Relaxed surfaces of Si3Fe2Ni (Cmmm)

Miller indices refer to the conventional cell with roughly a = 3.9 Å, b = 11.8 Å, c = 2.7 Å. A slab's termination, or an adsorbate's site, needn't be the most stable one. Unless it was free, the lattice is the bulk crystal's, which may come from another functional.

A (010) slab (12 Fe, 6 Ni and 18 Si atoms, net moment 11.4 μB), relaxed in r2SCAN with the first 12 atoms held:
36
Lattice="2.8116 0 0 0 11.7227 0 0 0 23.7507" pbc="T T F"
Ni 1.406 0 10.914
Si 0 2.025 10.914
Fe 1.406 3.97 10.914
Si 0 5.861 10.914
Fe 1.406 7.753 10.914
Si 0 9.697 10.914
Si 0 0 12.836
Fe 1.406 1.891 12.836
Si 0 3.836 12.836
Ni 1.406 5.861 12.836
Si 0 7.887 12.836
Fe 1.406 9.831 12.836
Si 0 5.861 6.99
Ni 1.406 0 7.094
Si 0 1.968 7.059
Fe 1.406 3.925 7.114
Fe 1.406 7.798 7.114
Si 0 9.754 7.059
Si 0 0 8.935
Si 0 3.836 8.965
Ni 1.406 5.861 9.005
Si 0 7.887 8.965
Fe 1.406 1.887 9.053
Fe 1.406 9.835 9.053
Ni 1.406 0 14.746
Fe 1.406 3.974 14.698
Fe 1.406 7.749 14.698
Si 0 2.026 14.786
Si 0 5.861 14.815
Si 0 9.697 14.786
Fe 1.406 1.936 16.637
Fe 1.406 9.786 16.637
Si 0 3.893 16.692
Ni 1.406 5.861 16.657
Si 0 7.83 16.692
Si 0 0 16.761

A (131) slab (12 Fe, 6 Ni and 18 Si atoms, net moment 6.2 μB), relaxed in r2SCAN:
36
Lattice="4.7627 0 0 0.1084 6.7782 0 0 0 24.0243" pbc="T T F"
Si 4.695 3.351 7.037
Si 3.158 5.64 6.976
Si 1.503 1.118 7.105
Fe 3.889 1.051 7.189
Fe 2.302 3.413 7.189
Ni 0.788 5.639 7.156
Si 3.076 2.196 9.022
Si 1.534 4.51 9.036
Si 4.665 0.019 9.079
Ni 3.922 4.518 9.057
Fe 2.389 6.712 9.134
Fe 0.692 2.278 9.154
Si 1.443 1.047 11.018
Ni 2.265 3.348 11.029
Si 4.639 3.375 11.027
Fe 0.722 5.573 10.986
Fe 3.835 1.16 11.067
Si 3.108 5.662 11.078
Si 4.649 6.695 12.946
Fe 2.164 0.006 13.038
Ni 0.621 2.23 12.996
Si 3.01 2.203 12.997
Fe 3.814 4.418 12.958
Si 1.444 4.531 13.006
Fe 2.195 3.3 14.87
Fe 0.605 5.645 14.89
Si 2.984 5.559 14.945
Si 1.352 1.068 14.989
Ni 3.727 1.06 14.968
Si 4.573 3.382 15.002
Fe 0.584 2.165 16.835
Fe 3.76 4.527 16.835
Si 1.383 4.46 16.919
Ni 2.207 6.717 16.868
Si 2.954 2.227 16.987
Si 4.599 6.717 17.048
